Relaxed point defects in Ti6GaC (R-3)

Each is one defect in a periodic cell, named by the atoms that it adds and removes. Nearby atoms may have rearranged, and its site needn't be the most stable one. Unless it was free, the lattice is the bulk crystal's, which may come from another functional.

One interstitial N atom (C8Ga8NTi48, net moment 1.5 μB), relaxed in r2SCAN with the lattice free:
65
Lattice="7.7978 -4.4647 -4.7104 -7.8127 -4.5135 -4.6882 0.0349 9.0522 -4.7697" pbc="T T T"
Ti 0.399 -1.64 -11.783
Ti -1.619 0.569 -11.793
Ti 1.28 1.223 -11.814
Ga -3.868 2.304 -11.811
C 0.031 0.037 -10.644
Ti -0.328 1.762 -9.551
Ti -1.248 -1.102 -9.457
Ti 1.686 -0.452 -9.481
Ti -3.502 0.606 -9.454
Ti 2.312 2.793 -9.476
Ti 5.201 3.463 -9.456
Ga 0.038 4.549 -9.476
Ti 0.357 -6.149 -9.396
Ti -1.67 -3.947 -9.397
Ti 1.234 -3.281 -9.417
Ti 4.336 0.593 -9.448
Ti -5.513 2.81 -9.424
Ti -2.592 3.464 -9.444
Ga -7.771 4.528 -9.449
C -3.863 2.281 -8.285
C 3.943 2.285 -8.298
C -0.02 -4.459 -8.241
Ga 0.045 -0.066 -7.196
Ti -1.28 -5.645 -7.081
Ti 1.621 -4.991 -7.079
Ti -0.416 -2.793 -7.068
Ti -5.582 -1.756 -7.059
Ti -2.747 -1.092 -7.134
Ti 5.167 -1.068 -7.077
Ti -5.13 1.105 -7.095
Ti 2.737 1.099 -7.103
Ti -2.224 1.792 -7.136
Ti 5.585 1.787 -7.122
Ti 0.436 2.895 -7.126
Ti -4.227 3.963 -7.122
Ti 3.578 3.987 -7.148
Ti -1.593 5.078 -7.097
Ti 1.33 5.721 -7.096
Ga -3.869 6.784 -7.121
Ti -3.541 -3.931 -7.039
Ti 4.269 -3.926 -7.035
Ti 2.266 -1.705 -7.042
C -3.925 -2.242 -5.888
C 3.905 -2.227 -5.89
N -0.609 1.647 -5.893
C 0.052 4.547 -5.944
Ti 1.109 1.187 -4.817
Ga 3.881 2.274 -4.76
Ti -1.127 3.323 -4.757
Ti 1.701 4.087 -4.753
Ti -0.331 6.211 -4.768
Ti -5.171 -3.416 -4.719
Ti 2.648 -3.415 -4.723
Ti -2.278 -2.742 -4.717
Ti 5.542 -2.748 -4.733
Ti 0.38 -1.731 -4.657
Ti -4.328 -0.582 -4.716
Ti 3.517 -0.556 -4.723
Ti -1.624 0.409 -4.7
Ga -3.877 2.236 -4.715
C 0.022 -0.007 -3.522
Ga 0.014 4.512 -2.383
Ti -1.244 -1.186 -2.34
Ti 1.65 -0.503 -2.349
Ti -0.401 1.651 -2.33
